Relaxed crystal structures

NaLa2CuW4O16 (P1), relaxed in HSE06:
{"group": "P1", "cell": {"a": 7.294, "b": 7.513, "c": 7.556, "alpha": 114.79, "beta": 115.38, "gamma": 91.32}, "sites": [["La", "1a", 0.1811, 0.2827, 0.4556], ["La", "1a", 0.8218, 0.7131, 0.5464], ["Na", "1a", 0.2706, 0.7523, 1.1346], ["Cu", "1a", 0.7733, 0.2928, 0.0152], ["W", "1a", 0.271, 0.2892, 0.0244], ["W", "1a", 0.72, 0.7025, 0.9635], ["W", "1a", 0.3507, 0.89, 0.7039], ["W", "1a", 0.6486, 0.1016, 0.2845], ["O", "1a", 0.0589, 0.3035, 0.0891], ["O", "1a", 0.9293, 0.6974, 0.8989], ["O", "1a", 0.1494, 0.988, 0.8025], ["O", "1a", 0.8539, 0.0079, 0.1931], ["O", "1a", 0.1786, 0.6424, 0.5548], ["O", "1a", 0.8196, 0.3518, 0.4387], ["O", "1a", 0.1888, 0.3516, 0.8074], ["O", "1a", 0.8045, 0.639, 0.1827], ["O", "1a", 0.2858, 0.9709, 0.5021], ["O", "1a", 0.6994, 0.0058, 0.4701], ["O", "1a", 0.3919, 0.1615, 0.2513], ["O", "1a", 0.6012, 0.8269, 0.7307], ["O", "1a", 0.455, 0.5222, 0.2504], ["O", "1a", 0.5351, 0.4728, 0.7378], ["O", "1a", 0.4856, 0.8336, 0.0046], ["O", "1a", 0.5147, 0.1694, 0.9802]]}

LaTmCu2W4O16 (P1), relaxed in HSE06:
{"group": "P1", "cell": {"a": 7.186, "b": 7.364, "c": 7.452, "alpha": 114.85, "beta": 115.29, "gamma": 91.85}, "sites": [["Tm", "1a", 0.1785, 0.2839, 0.457], ["La", "1a", 0.8193, 0.7151, 0.5446], ["Cu", "1a", 0.2264, 0.6981, 0.9858], ["Cu", "1a", 0.778, 0.3053, 0.0271], ["W", "1a", 0.2702, 0.2959, 0.0293], ["W", "1a", 0.7203, 0.7009, 0.9646], ["W", "1a", 0.3499, 0.8971, 0.6997], ["W", "1a", 0.6502, 0.1075, 0.2988], ["O", "1a", 0.0656, 0.2989, 0.1094], ["O", "1a", 0.9335, 0.6789, 0.8975], ["O", "1a", 0.1495, 0.9847, 0.8072], ["O", "1a", 0.8593, 0.0061, 0.1997], ["O", "1a", 0.1852, 0.6372, 0.5466], ["O", "1a", 0.8392, 0.3553, 0.4416], ["O", "1a", 0.1826, 0.3442, 0.795], ["O", "1a", 0.7995, 0.6289, 0.1803], ["O", "1a", 0.2825, 0.9972, 0.5119], ["O", "1a", 0.7151, 0.0245, 0.4989], ["O", "1a", 0.4017, 0.1848, 0.2772], ["O", "1a", 0.609, 0.8373, 0.7432], ["O", "1a", 0.4534, 0.538, 0.2485], ["O", "1a", 0.5151, 0.4745, 0.7311], ["O", "1a", 0.4836, 0.8326, 0.0186], ["O", "1a", 0.515, 0.1743, 0.9901]]}

RbLa2CuW4O16 (P1), relaxed in HSE06:
{"group": "P1", "cell": {"a": 7.383, "b": 7.69, "c": 7.628, "alpha": 113.73, "beta": 114.21, "gamma": 93.38}, "sites": [["La", "1a", 0.1811, 0.2827, 0.4556], ["La", "1a", 0.822, 0.7027, 0.5133], ["Rb", "1a", 0.2447, 0.7337, 1.1413], ["Cu", "1a", 0.7937, 0.2654, 0.0088], ["W", "1a", 0.2845, 0.2696, 0.0208], ["W", "1a", 0.706, 0.7028, 0.9357], ["W", "1a", 0.3534, 0.8915, 0.7024], ["W", "1a", 0.6553, 0.0923, 0.265], ["O", "1a", 0.0812, 0.298, 0.0985], ["O", "1a", 0.8889, 0.6843, 0.8371], ["O", "1a", 0.1609, 0.9822, 0.8144], ["O", "1a", 0.8526, 0.0004, 0.1637], ["O", "1a", 0.1718, 0.6502, 0.5427], ["O", "1a", 0.8332, 0.3352, 0.4225], ["O", "1a", 0.2001, 0.3343, 0.8101], ["O", "1a", 0.81, 0.6403, 0.1497], ["O", "1a", 0.284, 0.9989, 0.5274], ["O", "1a", 0.7076, -0.0138, 0.439], ["O", "1a", 0.4099, 0.1504, 0.2497], ["O", "1a", 0.5862, 0.8267, 0.698], ["O", "1a", 0.481, 0.4906, 0.2407], ["O", "1a", 0.5119, 0.4813, 0.7261], ["O", "1a", 0.4876, 0.8329, -0.0164], ["O", "1a", 0.5274, 0.1615, 0.9754]]}

RbLa2CuW4O16 (P1), relaxed in HSEsol:
{"group": "P1", "cell": {"a": 7.291, "b": 7.551, "c": 7.568, "alpha": 113.69, "beta": 113.95, "gamma": 93.21}, "sites": [["La", "1a", 0.1811, 0.2827, 0.4556], ["La", "1a", 0.825, 0.7045, 0.5174], ["Rb", "1a", 0.2477, 0.7392, 1.1498], ["Cu", "1a", 0.7954, 0.315, 0.0381], ["W", "1a", 0.283, 0.2723, 0.0248], ["W", "1a", 0.7101, 0.6981, 0.9354], ["W", "1a", 0.3597, 0.8935, 0.7091], ["W", "1a", 0.6548, 0.0909, 0.2639], ["O", "1a", 0.079, 0.3018, 0.1036], ["O", "1a", 0.8953, 0.676, 0.8373], ["O", "1a", 0.1622, 0.9818, 0.8178], ["O", "1a", 0.8561, -0.0058, 0.166], ["O", "1a", 0.177, 0.6495, 0.5447], ["O", "1a", 0.8332, 0.3367, 0.4208], ["O", "1a", 0.2001, 0.3382, 0.8132], ["O", "1a", 0.8115, 0.6256, 0.1472], ["O", "1a", 0.2928, 1.0045, 0.5354], ["O", "1a", 0.7064, -0.0166, 0.4393], ["O", "1a", 0.4073, 0.1494, 0.2516], ["O", "1a", 0.5958, 0.826, 0.7064], ["O", "1a", 0.4819, 0.4944, 0.2453], ["O", "1a", 0.5144, 0.4763, 0.7256], ["O", "1a", 0.4883, 0.8294, -0.0149], ["O", "1a", 0.5312, 0.1635, 0.9824]]}

La2CuInW4O16 (P1), relaxed in HSE06:
{"group": "P1", "cell": {"a": 7.342, "b": 7.714, "c": 7.607, "alpha": 114.19, "beta": 114.32, "gamma": 92.67}, "sites": [["La", "1a", 0.1811, 0.2827, 0.4556], ["La", "1a", 0.8158, 0.7086, 0.5187], ["In", "1a", 0.2392, 0.7369, 1.1178], ["Cu", "1a", 0.7864, 0.2617, 0.0065], ["W", "1a", 0.2805, 0.2726, 0.0227], ["W", "1a", 0.7035, 0.7051, 0.9412], ["W", "1a", 0.3478, 0.8901, 0.7013], ["W", "1a", 0.6564, 0.1, 0.2749], ["O", "1a", 0.0737, 0.2954, 0.0969], ["O", "1a", 0.899, 0.6914, 0.8539], ["O", "1a", 0.1558, 0.9836, 0.8132], ["O", "1a", 0.8498, 0.005, 0.1704], ["O", "1a", 0.1698, 0.6497, 0.546], ["O", "1a", 0.8291, 0.3426, 0.4289], ["O", "1a", 0.1965, 0.337, 0.8106], ["O", "1a", 0.8045, 0.6477, 0.1594], ["O", "1a", 0.2814, 0.9944, 0.524], ["O", "1a", 0.7124, 0.0004, 0.4546], ["O", "1a", 0.4055, 0.1557, 0.2537], ["O", "1a", 0.5881, 0.8267, 0.7071], ["O", "1a", 0.4735, 0.4937, 0.2439], ["O", "1a", 0.5163, 0.4815, 0.7292], ["O", "1a", 0.484, 0.8353, -0.0093], ["O", "1a", 0.5221, 0.1615, 0.9767]]}

LiLa2CuW4O16 (P1), relaxed in HSE06:
{"group": "P1", "cell": {"a": 7.2, "b": 7.449, "c": 7.626, "alpha": 114.79, "beta": 114.99, "gamma": 91.42}, "sites": [["La", "1a", 0.1811, 0.2827, 0.4556], ["La", "1a", 0.8165, 0.7163, 0.54], ["Li", "1a", 0.2323, 0.674, 0.9674], ["Cu", "1a", 0.7716, 0.3109, 0.026], ["W", "1a", 0.2683, 0.298, 0.028], ["W", "1a", 0.7328, 0.7071, 0.9665], ["W", "1a", 0.3541, 0.899, 0.7131], ["W", "1a", 0.6417, 0.0992, 0.2844], ["O", "1a", 0.0588, 0.3122, 0.0981], ["O", "1a", 0.9453, 0.6979, 0.9016], ["O", "1a", 0.146, 0.9975, 0.8086], ["O", "1a", 0.8518, 0.0081, 0.1895], ["O", "1a", 0.1777, 0.6491, 0.5702], ["O", "1a", 0.8175, 0.3505, 0.434], ["O", "1a", 0.1905, 0.3723, 0.8191], ["O", "1a", 0.8096, 0.6411, 0.1816], ["O", "1a", 0.2882, 0.9843, 0.519], ["O", "1a", 0.7036, 0.0106, 0.4749], ["O", "1a", 0.3894, 0.169, 0.2549], ["O", "1a", 0.6071, 0.8329, 0.74], ["O", "1a", 0.4575, 0.5272, 0.2522], ["O", "1a", 0.5407, 0.4789, 0.7425], ["O", "1a", 0.4815, 0.8317, 0.0086], ["O", "1a", 0.5135, 0.1737, 0.9851]]}

TlLa2CuW4O16 (P1), relaxed in HSE06:
{"group": "P1", "cell": {"a": 7.369, "b": 7.718, "c": 7.62, "alpha": 113.97, "beta": 114.3, "gamma": 93.03}, "sites": [["La", "1a", 0.1811, 0.2827, 0.4556], ["La", "1a", 0.8185, 0.7064, 0.516], ["Tl", "1a", 0.2428, 0.7358, 1.1317], ["Cu", "1a", 0.7898, 0.2614, 0.0069], ["W", "1a", 0.2823, 0.2708, 0.0217], ["W", "1a", 0.7039, 0.7049, 0.9389], ["W", "1a", 0.3502, 0.8911, 0.7023], ["W", "1a", 0.6563, 0.0971, 0.2709], ["O", "1a", 0.0772, 0.2961, 0.0973], ["O", "1a", 0.892, 0.6881, 0.8444], ["O", "1a", 0.1586, 0.9832, 0.8147], ["O", "1a", 0.8507, 0.0035, 0.1671], ["O", "1a", 0.1703, 0.6509, 0.5448], ["O", "1a", 0.8315, 0.3392, 0.4261], ["O", "1a", 0.1983, 0.3336, 0.8092], ["O", "1a", 0.8062, 0.646, 0.1556], ["O", "1a", 0.2826, 0.9979, 0.5271], ["O", "1a", 0.7115, -0.0052, 0.4482], ["O", "1a", 0.4084, 0.1544, 0.2529], ["O", "1a", 0.5865, 0.8272, 0.7029], ["O", "1a", 0.4778, 0.4913, 0.2426], ["O", "1a", 0.513, 0.4828, 0.7286], ["O", "1a", 0.4857, 0.8353, -0.0124], ["O", "1a", 0.5247, 0.1617, 0.9765]]}

LaLuCu2W4O16 (P1), relaxed in HSE06:
{"group": "P1", "cell": {"a": 7.192, "b": 7.366, "c": 7.453, "alpha": 114.87, "beta": 115.32, "gamma": 91.82}, "sites": [["Lu", "1a", 0.1798, 0.2833, 0.4579], ["La", "1a", 0.8187, 0.7146, 0.545], ["Cu", "1a", 0.2267, 0.7016, 0.9886], ["Cu", "1a", 0.7777, 0.3032, 0.0269], ["W", "1a", 0.27, 0.2953, 0.0287], ["W", "1a", 0.7207, 0.7006, 0.9657], ["W", "1a", 0.3497, 0.8958, 0.6996], ["W", "1a", 0.6499, 0.1073, 0.2994], ["O", "1a", 0.0649, 0.2983, 0.1077], ["O", "1a", 0.9341, 0.679, 0.8991], ["O", "1a", 0.1494, 0.9836, 0.8067], ["O", "1a", 0.8589, 0.0059, 0.2003], ["O", "1a", 0.1855, 0.6359, 0.5466], ["O", "1a", 0.8375, 0.3554, 0.4421], ["O", "1a", 0.1824, 0.3428, 0.794], ["O", "1a", 0.7997, 0.6287, 0.1814], ["O", "1a", 0.2828, 0.9955, 0.5115], ["O", "1a", 0.7147, 0.0244, 0.4995], ["O", "1a", 0.4009, 0.1839, 0.2767], ["O", "1a", 0.6089, 0.8362, 0.7435], ["O", "1a", 0.4528, 0.5374, 0.2482], ["O", "1a", 0.5164, 0.4737, 0.732], ["O", "1a", 0.4838, 0.8319, 0.0191], ["O", "1a", 0.5146, 0.1734, 0.99]]}

La2AgCuW4O16 (P1), relaxed in HSE06:
{"group": "P1", "cell": {"a": 7.307, "b": 7.525, "c": 7.58, "alpha": 114.84, "beta": 115.46, "gamma": 91.26}, "sites": [["La", "1a", 0.1811, 0.2827, 0.4556], ["La", "1a", 0.8232, 0.7144, 0.5486], ["Ag", "1a", 0.2661, 0.7493, 1.1419], ["Cu", "1a", 0.7744, 0.292, 0.0176], ["W", "1a", 0.2709, 0.2892, 0.0246], ["W", "1a", 0.7199, 0.7032, 0.967], ["W", "1a", 0.3521, 0.8912, 0.7085], ["W", "1a", 0.6502, 0.1033, 0.2885], ["O", "1a", 0.0601, 0.3051, 0.0903], ["O", "1a", 0.9267, 0.6948, 0.8974], ["O", "1a", 0.1523, 0.9886, 0.8099], ["O", "1a", 0.8536, 0.0077, 0.1935], ["O", "1a", 0.1785, 0.6444, 0.5586], ["O", "1a", 0.8218, 0.3522, 0.4388], ["O", "1a", 0.1889, 0.3423, 0.8019], ["O", "1a", 0.8052, 0.6398, 0.1853], ["O", "1a", 0.2858, 0.9753, 0.5094], ["O", "1a", 0.7084, 0.0122, 0.4784], ["O", "1a", 0.3968, 0.1685, 0.2575], ["O", "1a", 0.6005, 0.8262, 0.7323], ["O", "1a", 0.4601, 0.5211, 0.2503], ["O", "1a", 0.5336, 0.4749, 0.7424], ["O", "1a", 0.4871, 0.835, 0.0082], ["O", "1a", 0.5162, 0.1691, 0.9829]]}
